Relaxed point defects in SrTi4P6O24 (R-3)

Each is one defect in a periodic cell, named by the atoms that it adds and removes. Nearby atoms may have rearranged, and its site needn't be the most stable one. Unless it was free, the lattice is the bulk crystal's, which may come from another functional.

One O vacancy (O95P24Sr4Ti16), relaxed in r2SCAN+U:
139
Lattice="-8.3174 -4.8021 7.5706 0 9.6041 7.5706 -16.6348 9.6041 7.5706" pbc="T T T"
O -4.821 1.025 3.134
O -2.556 2.534 3.183
O -5.025 3.729 3.158
Ti -4.15 2.421 4.183
O -3.51 1.018 5.489
O -5.69 2.5 5.471
O -3.334 3.639 5.567
P -7.155 -2.096 5.72
P -7.124 1.994 5.695
P -3.001 5.13 5.741
P -11.337 5.16 5.735
P -6.534 7.241 5.784
O -5.676 -1.902 6.045
O -8.014 3.215 6.037
O -1.523 5.304 6.074
O -9.865 5.355 6.137
O -7.196 5.937 6.245
O -8.04 -1.557 6.843
O -9.761 0.553 6.791
O -11.302 8.179 6.791
O -7.042 1.048 6.899
O -12.269 5.596 6.866
O -3.899 5.658 6.863
O -14.049 7.752 6.917
O -5.628 7.8 6.882
O -2.886 8.253 6.905
Ti -8.366 4.712 7.107
Sr -12.423 2.44 7.584
Ti -8.311 -0.015 8.032
Ti -12.456 7.196 8.07
Ti -4.145 7.206 8.066
O -9.626 3.728 8.267
O -6.974 4.337 8.398
O -9.543 -1.058 9.049
O -10.935 6.71 9.036
O -8.644 1.552 9.076
O -13.659 6.147 9.145
O -5.375 6.152 9.094
O -12.777 8.791 9.081
O -4.441 8.788 9.099
P -9.366 6.722 9.199
P -10.125 -2.42 9.422
P -9.538 2.731 9.444
P -14.251 4.774 9.438
P -13.677 9.97 9.428
P -5.341 9.978 9.421
P -10.114 11.963 9.439
P -5.973 4.799 9.475
O -9.006 8.246 9.475
O -13.356 1.157 9.625
O -4.88 3.726 9.567
O -15.131 9.505 9.608
O -17.316 10.957 9.599
O -10.977 2.254 9.682
O -13.129 3.745 9.657
O -17.496 8.334 9.672
O -6.778 9.504 9.654
O -9.001 10.926 9.655
O -9.134 6.063 10.632
O -8.996 3.378 10.713
O -15.071 4.855 10.731
O -17.505 6.071 10.718
O -10.917 12.087 10.734
O -13.359 13.276 10.725
O -17.34 3.334 10.774
O -6.667 4.919 10.83
O -13.193 10.568 10.758
Ti -8.332 9.48 10.906
Ti -16.634 9.636 10.944
Ti -12.511 2.361 10.994
Ti -8.338 4.833 11.731
Ti -16.634 4.776 11.757
Ti -12.483 11.982 11.764
O -9.919 9.411 11.923
O -15.932 11.065 11.947
O -11.61 1.044 11.984
O -14.09 2.199 12.045
O -11.833 3.764 12.036
O -7.452 8.206 11.954
O -15.745 8.353 11.987
O -18.19 9.521 11.992
O -7.659 10.928 12.01
O -9.859 4.923 13.045
O -15.76 6.086 13.013
O -7.691 3.402 13.058
O -15.953 3.482 13.126
O -18.144 4.906 13.1
O -7.492 6.021 13.138
O -11.785 10.633 13.073
O -13.98 12.09 13.116
O -11.613 13.272 13.063
P -19.6 4.437 13.263
P -11.291 4.437 13.304
P -15.463 7.57 13.268
P -19.01 9.611 13.281
P -10.661 9.6 13.254
P -15.439 11.633 13.285
P -14.86 16.826 13.307
O -20.49 5.625 13.63
O -12.19 5.627 13.632
O -13.989 7.749 13.624
O -19.594 8.236 13.597
O -11.255 8.247 13.647
O -15.433 15.435 13.603
O -16.327 12.819 13.651
O -16.375 7.98 14.435
O -15.445 10.576 14.393
O -18.178 10.135 14.457
Ti -20.794 7.193 14.663
Ti -12.482 7.209 14.664
Ti -16.618 14.404 14.672
Sr -16.551 5.016 15.129
Sr -20.832 11.853 15.142
Sr -16.673 19.062 15.127
Ti -16.651 9.593 15.62
O -13.744 6.172 15.827
O -19.279 6.652 15.841
O -21.063 8.813 15.839
O -12.752 8.792 15.846
O -15.097 13.865 15.839
O -16.896 16.019 15.839
O -22.003 6.215 15.88
O -11.031 6.641 15.884
O -17.828 13.413 15.9
O -17.822 8.525 16.684
O -23.443 9.064 16.66
O -15.129 9.072 16.655
O -16.954 11.166 16.65
O -19.275 16.27 16.667
P -21.966 9.244 17.003
P -13.651 9.266 16.99
P -17.838 12.363 17.011
P -17.795 16.452 17.003
O -21.662 10.729 17.248
O -19.294 11.903 17.186
Ti -20.804 12.021 18.536
O -20.086 13.475 19.489
O -19.895 10.733 19.574
O -22.332 11.921 19.597
